Relaxed surfaces of Zr5Al3C (P63/mcm)

Miller indices refer to the conventional cell with roughly a = 8.3 Å, c = 5.6 Å. A slab's termination, or an adsorbate's site, needn't be the most stable one. Unless it was free, the lattice is the bulk crystal's, which may come from another functional.

A (0001) slab (24 Al, 8 C and 40 Zr atoms), relaxed in r2SCAN with the first 30 atoms held:
72
Lattice="8.3173 0 0 0 14.406 0 0 0 26.2566" pbc="T T F"
Zr 1.854 0 11.721
Al 4.983 0 11.721
Zr 7.39 1.606 11.721
Al 1.667 2.887 11.721
Al 5.826 4.316 11.721
Zr 3.231 5.597 11.721
Al 0.825 7.203 11.721
Zr 6.013 7.203 11.721
Zr 3.231 8.809 11.721
Al 5.826 10.09 11.721
Al 1.667 11.519 11.721
Zr 7.39 12.8 11.721
C 0 0 13.128
Zr 4.159 2.401 13.128
Zr 0 4.802 13.128
C 4.159 7.203 13.128
Zr 0 9.604 13.128
Zr 4.159 12.005 13.128
Al 3.334 0 14.535
Zr 6.463 0 14.535
Zr 0.927 1.606 14.535
Al 6.65 2.887 14.535
Al 2.492 4.316 14.535
Zr 5.086 5.597 14.535
Zr 2.304 7.203 14.535
Al 7.493 7.203 14.535
Zr 5.086 8.809 14.535
Al 2.492 10.09 14.535
Al 6.65 11.519 14.535
Zr 0.927 12.8 14.535
Zr 8.206 9.589 7.567
Zr 4.203 11.887 7.569
C 0.002 14.399 8.543
Al 2.532 4.421 8.764
Al 7.471 7.17 8.813
Al 2.498 10.035 8.782
Al 3.342 14.394 8.829
Al 6.634 11.47 8.982
Zr 0.991 1.767 9.073
Al 6.578 2.966 9.08
Zr 5.11 5.573 9.095
Zr 2.22 7.234 9.095
Zr 5.177 8.952 9.106
Zr 1.021 12.62 9.075
Zr 6.293 14.38 9.09
C 0.011 0.01 10.134
Zr 4.053 2.43 10.139
Zr 0.051 4.837 10.148
C 4.163 7.226 10.186
Zr 0.044 9.545 10.239
Zr 4.135 12.026 10.242
Zr 4.115 2.342 16.018
Zr 0.024 4.823 16.014
C 8.313 0.023 16.07
C 4.148 7.213 16.122
Zr 0.106 9.633 16.118
Zr 4.107 12.04 16.108
Zr 1.939 0.031 17.161
Zr 7.299 1.749 17.15
Zr 3.138 5.417 17.182
Zr 6.183 7.177 17.166
Zr 3.167 8.97 17.184
Al 5.898 10.169 17.176
Zr 7.365 12.776 17.161
Al 5.842 4.267 17.274
Al 0.817 7.191 17.428
Al 5.005 14.373 17.443
Al 1.661 2.832 17.474
Al 1.627 11.624 17.492
C 4.157 7.196 17.714
Zr 4.27 2.386 18.689
Zr 8.273 4.684 18.688

A (10-11) slab (18 Al, 6 C and 30 Zr atoms), relaxed in r2SCAN with the first 20 atoms held:
54
Lattice="8.3173 0 0 4.1586 9.1412 0 0 0 27.7557" pbc="T T F"
Al 5.826 0.931 11.386
Zr 9.245 4.799 11.935
C 8.317 6.931 12.055
Zr 7.39 9.063 12.175
Al 6.65 3.789 12.724
Zr 8.317 1.414 12.794
Al 4.983 7.797 13.164
Zr 10.172 7.797 13.164
Zr 4.159 5.039 13.533
Al 2.492 2.664 13.603
Zr 7.39 6.532 14.152
C 8.317 8.663 14.272
Zr 5.086 1.654 14.392
Al 9.984 5.522 14.941
Zr 8.317 3.147 15.011
Zr 2.304 0.389 15.381
Al 7.493 0.389 15.381
Al 5.826 4.396 15.821
Zr 4.159 6.772 15.751
Zr 9.245 8.264 16.37
Zr 0.813 1.429 7.804
C 8.501 3.433 7.767
Zr 7.544 5.387 7.871
Zr 3.959 7.034 8.317
Al 6.558 0.432 8.569
Al 4.933 4.391 8.775
Zr 10.234 4.341 8.877
Zr 3.959 1.485 9.039
Al 6.592 8.201 8.957
Zr 7.333 3.057 9.803
C 8.344 5.205 9.854
Zr 9.271 7.334 10.019
Zr 4.265 8.798 10.523
Al 1.659 2.094 10.578
Al 3.383 6.05 10.917
Zr 6.46 6.066 10.958
Zr 4.156 3.257 11.294
C 4.161 1.284 16.508
Zr 3.206 3.393 16.504
Zr 8.285 4.918 17.21
Al 6.654 7.301 17.295
Zr 5.998 2.146 17.637
Al 9.111 2.109 17.59
Al 10.798 6.062 17.932
Zr 4.055 8.512 18.047
Zr 3.24 0.893 18.52
Zr 5.139 5.048 18.646
C 4.124 3.064 18.77
Al 9.975 9.008 19.359
Zr 2.217 3.709 19.547
Zr 8.505 6.597 19.502
Al 7.604 3.739 19.685
Al 5.986 7.703 19.95
Zr 8.53 1.074 20.141

A (21-30) slab (24 Al, 8 C and 40 Zr atoms), relaxed in r2SCAN with the first 32 atoms held:
72
Lattice="5.6283 0 0 0 22.0055 0 0 0 27.5325" pbc="T T F"
Zr 0 6.287 11.498
Zr 2.814 6.287 11.498
Zr 1.407 16.069 11.504
Zr 1.407 21.825 11.798
Al 1.407 8.801 11.854
Al 1.407 13.198 11.865
C 0 1.572 12.405
C 2.814 1.572 12.405
Al 4.221 11.951 12.945
Zr 4.221 3.324 13.012
Al 4.221 16.348 12.956
Zr 4.221 9.08 13.306
Zr 0 18.862 13.313
Zr 2.814 18.862 13.313
Al 1.407 4.722 13.496
Zr 4.221 0.17 13.619
Zr 1.407 10.833 13.913
Al 4.221 6.281 14.036
Zr 1.407 1.922 14.226
Zr 0 14.146 14.22
Zr 2.814 14.146 14.22
Zr 1.407 7.679 14.52
Al 1.407 16.66 14.576
Al 1.407 21.057 14.588
C 0 9.431 15.127
C 2.814 9.431 15.127
Al 4.221 2.202 15.679
Zr 4.221 11.183 15.735
Al 4.221 19.81 15.667
Zr 0 4.715 16.035
Zr 2.814 4.715 16.035
Zr 4.221 16.94 16.029
Al 4.221 18.276 7.537
Zr 4.221 15.435 8.012
Al 4.221 12.62 8.532
Zr 1.407 17.173 8.533
Zr 0.006 20.426 8.792
Zr 2.809 20.426 8.792
Al 1.407 0.94 9.118
Zr 1.407 14.001 9.135
C 0.006 15.733 9.663
C 2.808 15.733 9.663
Al 4.221 4.065 10.191
Al 4.221 8.508 10.289
Zr 4.221 17.517 10.343
Zr 2.888 11.054 10.549
Zr 5.554 11.054 10.549
Zr 4.221 1.198 10.606
Al 1.407 18.876 10.782
Zr 4.221 14.313 10.946
Zr 1.407 2.956 11.214
Al 4.221 20.433 11.307
Al 1.407 12.575 16.226
Zr 4.221 8.047 16.318
Zr 1.407 18.695 16.587
Al 4.221 14.132 16.751
Zr 1.407 9.804 16.926
Zr 0.074 21.955 16.984
Zr 2.74 21.955 16.984
Al 1.407 2.495 17.243
Zr 1.407 15.492 17.19
Al 1.407 6.938 17.341
C 2.82 17.275 17.87
C 5.623 17.275 17.87
Al 4.221 10.063 18.415
Zr 4.221 19.007 18.398
Zr 2.82 12.582 18.74
Zr 5.623 12.582 18.74
Zr 4.221 15.836 19
Al 1.407 20.388 19
Zr 1.407 17.573 19.52
Al 1.407 14.733 19.996
